Relaxed point defects in Ba4Hf2C2O7 (P4/nmm)

Each is one defect in a periodic cell, named by the atoms that it adds and removes. Nearby atoms may have rearranged, and its site needn't be the most stable one. Unless it was free, the lattice is the bulk crystal's, which may come from another functional.

One interstitial O atom (Ba32C16Hf16O57, charge +1, atomic moments summing to 0.8 μB), loosely relaxed in r2SCAN:
121
Lattice="11.8049 0 0 0 11.8049 0 0 0 15.3163" pbc="T T T"
O 1.513 1.433 0.029
O 7.328 1.439 0.025
O 1.508 7.422 0.025
O 7.333 7.418 0.019
O 4.407 10.349 0.001
O 0.001 2.948 2.047
Hf 4.416 10.339 1.963
O 0.003 0.008 2.067
O 8.836 0.011 2.065
Hf 1.469 1.482 2.1
Hf 7.364 1.481 2.093
O 2.94 2.947 2.066
O 5.895 2.948 2.064
O 8.836 2.945 2.06
Hf 4.417 4.431 2.075
Hf 10.318 4.435 2.092
O 0.004 5.919 2.062
O 2.94 5.919 2.065
O 5.894 5.92 2.063
O 8.834 5.921 2.058
Hf 1.468 7.39 2.094
Hf 7.366 7.389 2.09
O 0.002 8.86 2.065
O 8.835 8.859 2.062
Hf 10.321 10.336 2.076
O 2.964 8.883 2.207
O 5.87 8.881 2.184
O 2.966 11.785 2.239
O 5.871 11.79 2.208
Ba 10.322 1.514 4.029
Ba 4.412 1.624 4.049
Ba 1.434 4.431 4.029
Ba 7.396 4.432 4.02
Ba 4.423 7.24 4.043
Ba 10.32 7.359 4.022
Ba 7.515 10.328 4.039
O 4.419 4.438 4.085
O 10.323 4.43 4.087
Ba 1.326 10.34 4.054
O 10.318 10.334 4.086
O 1.42 1.528 4.238
O 7.388 1.501 4.24
O 1.447 7.366 4.24
O 7.392 7.361 4.236
O 4.617 10.138 4.367
O 3.953 10.804 5.343
Ba 1.474 1.474 6.868
Ba 7.379 1.491 6.88
Ba 1.457 7.378 6.879
Ba 7.365 7.39 6.876
C 10.33 1.485 7.016
C 4.44 1.599 7.028
C 1.463 4.424 7.016
C 7.371 4.443 7.017
C 4.412 7.37 7.003
C 10.311 7.384 7.016
C 1.353 10.315 7.026
C 7.383 10.341 7.004
C 4.396 1.479 8.276
C 10.314 1.484 8.271
C 1.464 4.44 8.271
C 7.37 4.437 8.272
C 4.412 7.397 8.257
C 10.315 7.384 8.271
Ba 4.408 10.343 8.33
C 7.356 10.342 8.258
C 1.467 10.354 8.274
Ba 4.415 4.446 8.414
Ba 10.323 4.43 8.421
Ba 10.307 10.338 8.413
O 4.417 4.433 11.05
O 10.321 10.337 11.05
O 10.323 4.431 11.065
O 4.42 10.334 11.06
O 1.468 1.482 11.191
Ba 4.411 1.489 11.248
O 7.361 1.478 11.189
O 1.472 7.394 11.188
Ba 4.417 7.384 11.242
O 7.357 7.398 11.186
Ba 7.372 10.335 11.239
Ba 10.322 1.489 11.257
Ba 1.461 4.431 11.258
Ba 7.371 4.43 11.256
Ba 10.322 7.385 11.255
Ba 1.46 10.34 11.251
Hf 4.415 10.337 13.137
O 11.79 -0.001 13.219
Hf 1.468 1.48 13.177
Hf 7.364 1.479 13.174
O 2.949 2.963 13.221
O 5.884 2.963 13.217
O 8.845 2.961 13.23
O 11.793 2.961 13.232
Hf 4.416 4.435 13.183
Hf 10.319 4.433 13.206
O 2.949 5.906 13.213
O 5.884 5.905 13.215
O 8.846 5.908 13.219
O 11.793 5.909 13.229
Hf 1.47 7.391 13.174
Hf 7.364 7.39 13.172
O 2.955 8.873 13.227
O 5.879 8.875 13.227
O 8.847 8.869 13.217
O 11.79 8.868 13.217
Hf 10.319 10.336 13.183
O 2.954 11.801 13.217
O 5.88 11.798 13.225
O 8.846 11.803 13.213
Ba 4.417 1.525 15.273
Ba 10.318 1.488 15.291
Ba 1.463 4.433 15.293
O 4.416 4.438 15.27
Ba 7.369 4.432 15.298
O 10.316 4.441 15.277
Ba 4.416 7.351 15.269
Ba 10.32 7.387 15.299
Ba 1.427 10.333 15.269
Ba 7.405 10.335 15.273
O 10.318 10.339 15.271

One interstitial O atom (Ba32C16Hf16O57, charge -1, atomic moments summing to 0.9 μB), loosely relaxed in r2SCAN:
121
Lattice="11.8049 0 0 0 11.8049 0 0 0 15.3163" pbc="T T T"
Ba 4.448 1.483 0.013
O 7.39 1.485 0.044
Ba 10.325 1.493 -0.001
Ba 1.481 4.448 0.016
Ba 7.391 4.433 0.007
O 1.486 7.39 0.044
Ba 4.433 7.391 0.01
O 7.415 7.415 0.032
Ba 10.34 7.385 0.001
Ba 7.386 10.339 0.007
O 4.418 4.419 0.091
O 0.015 0.014 2.032
O 2.956 0.012 2.046
Hf 1.488 1.489 2.04
O 0.012 2.957 2.046
O 8.862 0.013 2.086
Hf 7.383 1.478 2.13
O 8.855 2.955 2.081
Hf 10.342 4.431 2.107
O 5.923 5.922 2.085
O 8.858 5.919 2.087
O 11.797 5.934 2.071
Hf 1.478 7.382 2.13
Hf 7.388 7.389 2.095
O 0.012 8.862 2.085
O 2.954 8.856 2.081
O 5.918 8.858 2.087
O 8.862 8.859 2.105
Hf 4.431 10.342 2.107
Hf 10.34 10.341 2.119
O 5.932 11.799 2.071
O 2.955 2.954 2.199
O 5.911 2.95 2.17
Hf 4.43 4.43 2.193
O 2.95 5.911 2.171
Ba 7.442 4.438 4.018
Ba 4.438 7.442 4.016
Ba 10.337 7.395 4.04
Ba 7.395 10.336 4.037
O 1.338 1.338 4.14
Ba 4.363 1.362 4.148
Ba 10.383 1.463 4.074
Ba 1.361 4.363 4.148
O 10.339 4.425 4.108
O 4.424 10.339 4.108
Ba 1.462 10.383 4.076
O 10.357 10.357 4.114
O 4.583 4.582 4.239
O 7.438 1.45 4.26
O 1.45 7.439 4.259
O 7.395 7.394 4.255
O 2.598 2.598 5.615
Ba 4.262 4.263 6.789
Ba 7.5 1.458 6.888
Ba 7.357 7.357 6.899
Ba 1.458 7.497 6.887
C 7.23 4.393 6.978
C 4.393 7.231 6.979
C 10.297 7.423 7.04
C 7.423 10.297 7.041
C 10.372 1.49 7.078
C 1.49 10.373 7.077
C 4.752 1.323 7.152
C 1.327 4.753 7.153
Ba 1.551 1.554 7.617
C 7.447 4.443 8.212
C 4.443 7.449 8.213
C 10.352 1.494 8.332
C 10.313 7.413 8.295
C 7.412 10.314 8.296
C 1.495 10.353 8.331
C 4.407 1.399 8.355
C 1.395 4.406 8.356
Ba 10.317 4.469 8.468
Ba 4.47 10.317 8.468
Ba 10.343 10.344 8.456
O 1.504 1.503 11.15
O 10.326 4.453 11.072
O 4.453 10.327 11.071
O 10.337 10.338 11.064
O 7.366 1.503 11.216
Ba 7.284 4.443 11.212
Ba 4.443 7.285 11.209
O 7.341 7.341 11.205
O 1.505 7.365 11.216
Ba 10.317 1.504 11.294
Ba 4.461 1.585 11.259
Ba 1.584 4.46 11.256
O 4.458 4.459 11.269
Ba 10.346 7.375 11.29
Ba 1.503 10.317 11.298
Ba 7.376 10.346 11.286
O 0.006 0.008 13.212
O 2.965 0.004 13.203
O 5.911 0.002 13.243
O 8.868 0.005 13.229
Hf 1.494 1.493 13.159
Hf 7.381 1.498 13.211
O 0.004 2.965 13.203
O 8.872 2.964 13.232
Hf 10.335 4.44 13.2
O 0.004 5.909 13.242
O 8.87 5.911 13.227
Hf 1.496 7.381 13.212
Hf 7.38 7.38 13.199
O 0.005 8.868 13.229
O 2.966 8.87 13.232
O 5.911 8.871 13.227
O 8.868 8.87 13.196
Hf 4.438 10.336 13.2
Hf 10.339 10.339 13.217
O 2.961 2.963 13.277
O 5.913 2.966 13.315
Hf 4.44 4.44 13.289
O 2.966 5.913 13.315
O 5.911 5.913 13.333
O 1.497 1.497 15.306
O 10.331 4.436 15.286
Ba 1.492 10.325 15.31
O 4.436 10.331 15.286
O 10.328 10.329 15.284

Ba in place of one Hf atom (Ba33C16Hf15O56, charge -2), loosely relaxed in r2SCAN:
120
Lattice="11.8049 0 0 0 11.8049 0 0 0 15.3163" pbc="T T T"
Ba 7.367 4.416 0.045
O 4.465 4.468 0.026
Ba 4.41 7.37 0.044
Ba 10.321 7.368 0.045
Ba 7.365 10.322 0.045
O 1.428 1.437 0.112
O 7.33 1.447 0.05
O 1.44 7.347 0.052
O 7.363 7.377 0.079
Hf 1.467 1.47 2.108
Hf 7.372 1.469 2.125
O 2.944 2.948 2.078
O 5.908 2.945 2.132
O 8.833 2.942 2.088
O 11.79 2.946 2.114
Hf 4.414 4.416 2.147
Hf 10.326 4.411 2.142
O 2.945 5.917 2.126
O 8.838 5.907 2.123
O 11.79 5.908 2.145
Hf 1.464 7.373 2.126
Hf 7.369 7.37 2.137
O 2.935 8.839 2.09
O 5.9 8.837 2.135
O 8.837 8.844 2.119
O 11.791 8.837 2.12
Hf 4.41 10.327 2.147
O 2.946 11.795 2.105
O 5.909 11.789 2.148
O 8.837 11.798 2.11
O 11.795 11.794 2.138
O 5.905 5.906 2.157
Hf 10.332 10.334 2.151
Ba 4.351 1.482 4.075
Ba 10.401 1.484 4.105
Ba 1.482 4.354 4.074
O 4.386 4.401 4.147
Ba 7.385 4.407 4.056
O 10.275 4.397 4.139
Ba 4.402 7.38 4.061
Ba 10.323 7.378 4.056
O 4.379 10.288 4.143
Ba 7.383 10.326 4.059
O 10.301 10.315 4.148
Ba 1.484 10.403 4.108
O 1.485 1.482 4.227
O 7.399 1.473 4.269
O 1.474 7.399 4.269
O 7.38 7.379 4.298
Ba 1.459 7.428 6.848
Ba 7.425 1.463 6.852
Ba 7.325 7.332 6.903
C 4.473 1.379 7.005
C 1.373 4.481 7.005
C 10.304 7.408 7.045
C 7.408 10.305 7.046
C 10.321 1.473 7.13
C 7.405 4.405 7.067
C 4.398 7.4 7.067
C 1.468 10.319 7.135
Ba 1.608 1.616 7.613
C 4.824 1.307 8.206
C 1.291 4.831 8.206
C 7.218 4.388 8.307
C 4.372 7.245 8.312
C 10.25 7.38 8.298
C 7.367 10.257 8.298
C 10.42 1.47 8.381
Ba 10.241 4.444 8.424
Ba 4.439 10.253 8.427
Ba 10.304 10.313 8.438
C 1.464 10.433 8.384
Ba 4.209 4.223 8.581
O 2.393 2.396 9.831
O 10.191 4.504 11.027
O 4.486 10.207 11.031
O 10.187 10.188 11.022
O 4.543 4.553 11.124
Ba 4.695 1.504 11.159
O 7.393 1.477 11.239
Ba 1.478 4.688 11.163
O 1.475 7.4 11.242
O 7.359 7.364 11.235
Ba 9.991 1.47 11.313
Ba 7.343 4.489 11.305
Ba 4.483 7.345 11.307
Ba 10.239 7.364 11.3
Ba 1.474 9.998 11.309
Ba 7.358 10.249 11.3
Ba 1.509 1.504 12.233
O 11.625 11.7 13.027
O 11.664 3.055 13.11
O 2.986 11.603 13.142
O 5.922 2.971 13.249
Hf 4.439 4.441 13.249
Hf 10.285 4.443 13.226
O 11.758 5.92 13.224
Hf 4.437 10.29 13.228
Hf 10.283 10.29 13.23
O 5.877 11.793 13.223
Hf 7.339 1.467 13.295
O 3.077 3.03 13.268
O 8.811 2.955 13.275
O 2.937 5.892 13.253
O 5.905 5.927 13.314
O 8.815 5.91 13.273
Hf 1.463 7.34 13.3
Hf 7.363 7.367 13.259
O 2.978 8.779 13.267
O 5.921 8.838 13.265
O 8.826 8.816 13.282
O 11.778 8.824 13.255
O 8.781 11.752 13.258
Ba 4.251 1.468 15.235
Ba 10.473 1.471 15.231
Ba 1.465 4.247 15.227
Ba 1.469 10.467 15.239
O 10.325 4.444 15.309
O 4.449 10.318 15.313
O 10.332 10.333 15.307

Ba in place of one Hf atom (Ba33C16Hf15O56, charge -1, atomic moments summing to 0.9 μB), loosely relaxed in r2SCAN:
120
Lattice="11.8049 0 0 0 11.8049 0 0 0 15.3163" pbc="T T T"
O 7.342 1.453 0.048
Ba 7.361 4.415 0.041
O 4.447 4.45 0.023
O 1.448 7.35 0.048
Ba 4.41 7.367 0.045
Ba 10.319 7.367 0.044
O 4.436 10.32 -0.001
Ba 7.361 10.322 0.049
O 1.442 1.452 0.14
O 7.364 7.372 0.074
Hf 1.461 1.466 2.136
Hf 7.369 1.466 2.124
O 2.937 2.941 2.11
O 5.906 2.944 2.128
O 8.832 2.94 2.096
O 11.795 2.941 2.134
O 2.94 5.911 2.125
O 5.903 5.903 2.144
O 8.833 5.902 2.122
O 11.791 5.908 2.135
Hf 1.463 7.372 2.124
Hf 7.366 7.371 2.138
O 2.933 8.84 2.095
O 5.896 8.837 2.129
O 8.838 8.842 2.116
O 11.795 8.839 2.116
O 2.939 11.8 2.125
O 5.905 11.793 2.138
O 8.837 11.802 2.112
O 11.797 11.799 2.149
Hf 4.413 4.417 2.154
Hf 10.322 4.414 2.15
Hf 4.411 10.325 2.151
Hf 10.326 10.331 2.154
Ba 4.385 1.474 4.074
Ba 10.363 1.477 4.098
Ba 1.474 4.391 4.075
Ba 7.378 4.413 4.07
O 10.288 4.403 4.147
Ba 4.407 7.377 4.064
Ba 10.321 7.376 4.062
O 4.392 10.298 4.149
Ba 7.377 10.326 4.058
Ba 1.477 10.369 4.096
O 4.402 4.41 4.153
O 10.308 10.317 4.151
O 1.477 1.476 4.256
O 7.389 1.474 4.269
O 1.472 7.393 4.269
O 7.375 7.376 4.293
Ba 7.427 1.462 6.861
Ba 7.337 7.34 6.903
Ba 1.455 7.428 6.861
C 4.456 1.403 7.011
C 1.398 4.461 7.012
C 10.309 7.411 7.048
C 7.408 10.312 7.049
C 10.333 1.478 7.12
C 7.408 4.408 7.067
C 4.404 7.405 7.067
C 1.473 10.333 7.12
Ba 1.602 1.61 7.483
C 4.821 1.328 8.208
C 1.315 4.823 8.21
C 7.232 4.392 8.309
C 4.381 7.252 8.312
C 10.256 7.384 8.301
C 7.375 10.264 8.302
C 10.425 1.474 8.371
Ba 10.254 4.448 8.42
Ba 4.444 10.265 8.422
Ba 10.309 10.315 8.435
C 1.469 10.438 8.37
Ba 4.249 4.26 8.544
O 2.32 2.325 9.809
O 10.207 4.49 11.034
O 4.482 10.217 11.033
O 10.206 10.212 11.032
O 4.511 4.513 11.108
Ba 4.726 1.477 11.167
O 7.388 1.471 11.234
Ba 1.452 4.724 11.169
O 1.468 7.394 11.235
O 7.358 7.359 11.235
Ba 9.989 1.47 11.295
Ba 7.343 4.492 11.311
Ba 4.486 7.347 11.31
Ba 10.238 7.363 11.3
Ba 1.47 9.991 11.295
Ba 7.355 10.244 11.299
Ba 1.502 1.5 12.219
O 11.665 3.045 13.133
O 2.996 11.626 13.146
O 11.649 11.705 13.059
O 5.911 2.958 13.244
Hf 4.43 4.433 13.244
Hf 10.288 4.44 13.228
O 2.936 5.894 13.245
O 11.765 5.914 13.227
Hf 4.433 10.293 13.226
Hf 10.289 10.294 13.231
O 5.885 11.789 13.224
Hf 7.341 1.465 13.298
O 3.058 3.027 13.263
O 8.808 2.955 13.267
O 5.899 5.915 13.303
O 8.821 5.91 13.276
Hf 1.46 7.348 13.298
Hf 7.36 7.365 13.259
O 2.971 8.788 13.264
O 5.914 8.835 13.272
O 8.827 8.823 13.275
O 11.777 8.825 13.257
O 8.794 11.763 13.256
Ba 4.266 1.46 15.237
Ba 10.455 1.467 15.245
Ba 1.457 4.266 15.236
Ba 1.464 10.456 15.245
O 10.319 4.433 15.315
O 10.329 10.335 15.309

Ba in place of one Hf atom (Ba33C16Hf15O56, charge +1, atomic moments summing to 0.9 μB), loosely relaxed in r2SCAN:
120
Lattice="11.8049 0 0 0 11.8049 0 0 0 15.3163" pbc="T T T"
Ba 1.459 4.353 0.047
O 10.499 10.5 0.03
Ba 4.352 1.464 0.054
O 5.927 5.925 2.038
O 8.85 5.996 2.011
O 5.995 8.848 2.006
Hf 10.274 10.269 2.014
O 8.995 0.09 2.079
Hf 7.387 1.486 2.061
O 5.914 2.928 2.052
O 2.993 2.997 2.072
O 8.801 3.018 2.055
O 11.724 3.183 2.054
Hf 4.406 4.403 2.084
Hf 10.278 4.505 2.085
O 2.931 5.912 2.053
O 11.753 6.03 2.069
Hf 1.488 7.384 2.06
Hf 7.365 7.365 2.051
O 3.017 8.801 2.056
O 8.888 8.888 2.108
O 0.091 8.989 2.078
Hf 4.507 10.278 2.087
O 3.186 11.729 2.065
O 6.034 11.752 2.067
Ba 1.163 1.166 2.334
O 11.324 11.32 3.549
Ba 4.412 1.511 4.023
Ba 1.512 4.412 4.026
Ba 7.301 4.462 4.014
Ba 4.466 7.301 4.015
Ba 10.339 7.304 4.033
Ba 7.3 10.336 4.032
O 4.478 4.472 4.092
O 10.215 4.544 4.109
O 4.547 10.208 4.111
O 7.396 1.499 4.239
Ba 10.11 1.81 4.214
O 1.499 7.401 4.24
O 7.388 7.385 4.217
Ba 1.816 10.115 4.215
O 10.382 10.377 4.224
O 1.616 1.62 4.79
Ba 7.32 1.472 6.918
Ba 1.473 7.317 6.92
Ba 7.37 7.372 6.859
C 4.464 1.441 7.034
C 7.367 4.423 7.006
C 1.452 4.468 7.032
C 4.425 7.355 7.008
C 10.321 7.419 7.007
C 7.417 10.316 7.01
C 10.191 1.584 7.108
C 1.617 10.198 7.11
Ba 1.466 1.463 7.265
C 10.384 1.425 8.335
C 4.383 1.462 8.286
C 1.458 4.385 8.284
C 7.357 4.422 8.261
C 4.424 7.363 8.263
C 10.341 7.378 8.261
C 7.372 10.348 8.263
C 1.408 10.372 8.332
Ba 4.423 4.422 8.398
Ba 10.298 4.444 8.4
Ba 4.439 10.301 8.399
Ba 10.305 10.307 8.437
O 4.415 4.418 11.039
O 10.305 4.433 11.028
O 4.436 10.3 11.028
O 1.521 1.519 11.089
O 10.274 10.279 11.068
Ba 4.444 1.48 11.245
O 7.407 1.478 11.17
Ba 7.365 4.426 11.249
O 1.484 7.405 11.169
Ba 4.429 7.362 11.25
O 7.438 7.443 11.169
Ba 10.312 7.38 11.242
Ba 1.488 10.272 11.246
Ba 7.38 10.312 11.241
Ba 10.272 1.489 11.252
Ba 1.479 4.444 11.255
O 11.796 11.795 13.044
Hf 1.462 1.464 13.1
O 11.788 2.959 13.147
O 2.958 11.791 13.148
Hf 7.358 1.479 13.159
O 2.947 2.946 13.214
O 5.895 2.956 13.196
O 8.856 2.962 13.214
Hf 4.42 4.419 13.194
Hf 10.321 4.444 13.169
O 2.958 5.896 13.193
O 5.903 5.903 13.171
O 8.861 5.908 13.17
O 11.793 5.903 13.183
Hf 1.478 7.354 13.159
Hf 7.385 7.386 13.16
O 2.961 8.854 13.212
O 5.906 8.863 13.17
O 11.803 8.867 13.228
Hf 4.441 10.322 13.168
Hf 10.344 10.342 13.161
O 5.902 11.794 13.184
O 8.866 11.799 13.228
O 8.882 8.883 13.289
O 1.337 1.335 15.136
Ba 10.24 1.591 15.2
O 10.3 4.479 15.24
Ba 10.34 7.333 15.249
Ba 1.589 10.239 15.205
O 4.477 10.303 15.24
O 7.397 1.468 15.308
Ba 7.354 4.438 15.28
O 4.449 4.45 15.255
O 1.471 7.395 15.307
Ba 4.437 7.353 15.279
O 7.398 7.396 15.291
Ba 7.333 10.337 15.251

Ba in place of one C atom (Ba33C15Hf16O56, charge +2), loosely relaxed in r2SCAN:
120
Lattice="11.8049 0 0 0 11.8049 0 0 0 15.3163" pbc="T T T"
Ba 4.425 1.511 0.003
Ba 10.328 1.506 0.021
O 1.464 7.378 0.015
O 7.387 7.378 0.016
Ba 1.461 10.345 0.006
Ba 7.396 10.345 0.006
O 1.493 1.459 0.056
O 7.359 1.459 0.055
O 4.429 10.384 0.06
Hf 4.427 4.53 2.037
O 0.015 0.029 2.13
O 8.838 0.029 2.13
Hf 1.486 1.497 2.121
Hf 7.369 1.497 2.118
O 0.013 2.956 2.116
O 2.947 3.003 2.059
O 5.908 3.002 2.059
O 8.841 2.956 2.116
Hf 10.329 4.443 2.126
O 0.004 5.926 2.086
O 8.85 5.926 2.085
O 2.946 5.954 2.058
O 5.909 5.954 2.058
Hf 1.471 7.407 2.076
Hf 7.384 7.407 2.078
O 2.929 8.891 2.083
O 5.925 8.891 2.083
O 8.856 8.875 2.073
O 11.803 8.875 2.074
Hf 4.427 10.36 2.105
Hf 10.328 10.358 2.113
O 2.97 0.03 2.213
O 5.884 0.031 2.218
Ba 4.424 1.949 3.953
Ba 1.439 4.481 4.034
Ba 7.418 4.483 4.031
Ba 4.426 7.337 4.045
Ba 10.327 7.377 4.042
Ba 1.356 10.316 4.019
Ba 7.503 10.314 4.018
Ba 10.328 1.525 4.06
O 10.33 4.448 4.122
O 4.428 4.485 4.071
O 10.329 10.319 4.124
O 1.456 7.403 4.235
O 7.396 7.404 4.236
O 4.426 10.046 4.17
O 1.551 1.509 4.3
O 7.302 1.51 4.3
Ba 4.423 11.358 6.013
Ba 1.486 7.387 6.876
Ba 7.368 7.386 6.876
Ba 1.427 1.542 6.963
Ba 7.428 1.543 6.964
C 1.522 4.483 7.031
C 7.333 4.484 7.031
C 10.33 7.459 7.028
C 10.329 1.431 7.067
C 4.428 7.461 7.08
C 1.904 10.384 7.053
C 6.95 10.385 7.054
C 4.429 1.311 7.554
C 1.46 10.295 8.224
C 7.395 10.294 8.224
C 10.33 1.474 8.322
C 1.476 4.385 8.282
C 7.377 4.386 8.282
C 4.427 7.152 8.298
C 10.33 7.38 8.281
Ba 4.426 4.251 8.379
Ba 10.33 4.448 8.452
Ba 10.332 10.329 8.482
Ba 4.426 10.036 8.898
O 4.426 4.346 11.045
O 10.328 4.415 11.075
O 10.329 10.341 11.087
O 1.525 1.476 11.207
O 7.331 1.476 11.206
O 1.511 7.467 11.198
O 7.345 7.466 11.199
O 4.426 10.333 11.218
Ba 4.427 1.462 11.286
Ba 10.329 1.491 11.295
Ba 1.473 4.412 11.271
Ba 7.38 4.411 11.274
Ba 4.426 7.288 11.318
Ba 10.33 7.389 11.278
Ba 1.429 10.329 11.316
Ba 7.424 10.33 11.317
O 8.856 0.005 13.233
O 11.803 0.005 13.235
Hf 1.483 1.481 13.202
Hf 7.371 1.481 13.2
O 0 2.963 13.24
O 5.887 2.954 13.249
O 8.854 2.962 13.242
Hf 4.427 4.414 13.2
Hf 10.329 4.437 13.218
O 2.959 5.896 13.191
O 5.894 5.896 13.193
O 8.859 5.907 13.206
O 11.8 5.907 13.207
Hf 1.475 7.39 13.188
Hf 7.379 7.39 13.189
O 8.861 8.877 13.25
O 11.797 8.877 13.248
Hf 10.329 10.342 13.242
O 2.963 0.003 13.266
O 5.89 0.004 13.268
O 2.967 2.954 13.251
O 2.96 8.87 13.303
O 5.893 8.869 13.301
Hf 4.427 10.333 13.299
Ba 1.455 4.443 15.307
Ba 7.402 4.442 15.306
O 10.331 4.434 15.297
O 4.428 4.471 15.271
Ba 4.425 7.407 15.306
Ba 10.328 7.379 15.309
O 10.33 10.379 15.311

Ba in place of one C atom (Ba33C15Hf16O56, charge +1, atomic moments summing to 0.6 μB), loosely relaxed in r2SCAN:
120
Lattice="11.8049 0 0 0 11.8049 0 0 0 15.3163" pbc="T T T"
Ba 4.429 1.504 0.003
Ba 10.329 1.508 0.015
O 1.453 7.358 0.01
O 7.407 7.353 0.007
Ba 1.466 10.34 0.002
Ba 7.389 10.343 0.016
O 4.425 10.374 0.035
O 1.484 1.463 0.054
O 7.376 1.467 0.05
O 2.92 8.876 2.044
O 5.934 8.87 2.027
O 0.011 0.023 2.127
O 8.847 0.027 2.128
Hf 1.488 1.494 2.127
Hf 7.37 1.492 2.123
O 0.009 2.949 2.124
O 2.951 2.989 2.067
O 5.91 2.993 2.067
O 8.846 2.953 2.12
Hf 10.332 4.438 2.132
Hf 4.426 4.508 2.053
O 0.002 5.92 2.092
O 2.944 5.94 2.067
O 5.915 5.936 2.064
O 8.852 5.918 2.092
Hf 1.471 7.398 2.073
Hf 7.385 7.401 2.071
O 8.86 8.866 2.074
O 11.803 8.869 2.076
Hf 4.431 10.353 2.093
Hf 10.325 10.352 2.118
O 2.961 0.019 2.181
O 5.894 0.026 2.17
Ba 4.43 1.879 3.993
Ba 1.446 4.468 4.042
Ba 4.43 7.355 4.022
Ba 10.326 7.376 4.042
Ba 1.364 10.32 4.017
Ba 7.48 10.32 4.003
Ba 10.328 1.517 4.101
O 10.329 4.444 4.129
O 4.43 4.458 4.08
Ba 7.413 4.472 4.054
O 4.461 10.045 4.076
O 10.334 10.314 4.128
O 1.465 7.408 4.234
O 7.386 7.409 4.233
O 1.552 1.493 4.291
O 7.305 1.501 4.285
Ba 4.387 11.205 6.105
Ba 1.491 7.394 6.888
Ba 7.358 7.393 6.885
Ba 1.496 1.559 7.043
Ba 7.35 1.561 7.04
C 1.479 4.511 7.026
C 7.372 4.512 7.023
C 10.327 7.479 7.024
C 4.424 7.577 7.042
C 10.326 1.458 7.079
C 1.805 10.358 7.053
C 7.014 10.367 7.055
C 4.427 1.466 7.708
C 10.328 1.483 8.335
Ba 4.428 4.214 8.307
C 1.446 4.441 8.278
C 7.403 4.441 8.275
C 4.423 7.257 8.259
C 10.328 7.396 8.277
C 1.465 10.311 8.261
C 7.39 10.307 8.251
Ba 10.324 4.443 8.431
Ba 10.332 10.354 8.464
Ba 4.431 10.073 8.965
O 4.425 4.364 11.069
O 10.331 4.414 11.067
O 10.329 10.336 11.083
O 1.502 1.479 11.209
Ba 4.427 1.491 11.191
O 7.354 1.476 11.207
O 1.511 7.46 11.193
O 7.345 7.461 11.191
O 4.43 10.337 11.245
Ba 10.331 1.488 11.286
Ba 1.48 4.407 11.251
Ba 7.372 4.406 11.256
Ba 4.428 7.262 11.29
Ba 10.331 7.39 11.273
Ba 1.424 10.336 11.324
Ba 7.43 10.336 11.318
O 8.858 -0.001 13.235
O 11.8 0.001 13.238
Hf 1.486 1.479 13.204
Hf 7.369 1.481 13.202
O 0 2.963 13.239
O 5.891 2.952 13.248
O 8.858 2.961 13.238
Hf 4.429 4.408 13.198
Hf 10.329 4.433 13.212
O 2.957 5.892 13.198
O 5.896 5.894 13.199
O 8.861 5.904 13.189
O 11.802 5.902 13.195
Hf 1.478 7.386 13.186
Hf 7.377 7.385 13.184
O 8.86 8.875 13.244
O 11.798 8.873 13.243
Hf 10.331 10.339 13.242
O 2.957 0.001 13.266
O 5.901 -0.001 13.271
O 2.962 2.954 13.252
O 2.958 8.863 13.295
O 5.899 8.865 13.295
Hf 4.427 10.334 13.306
Ba 1.453 4.432 15.314
Ba 7.404 4.431 15.299
O 10.33 4.438 15.297
O 4.427 4.46 15.278
Ba 4.427 7.399 15.303
Ba 10.33 7.375 15.304
O 10.33 10.371 15.312
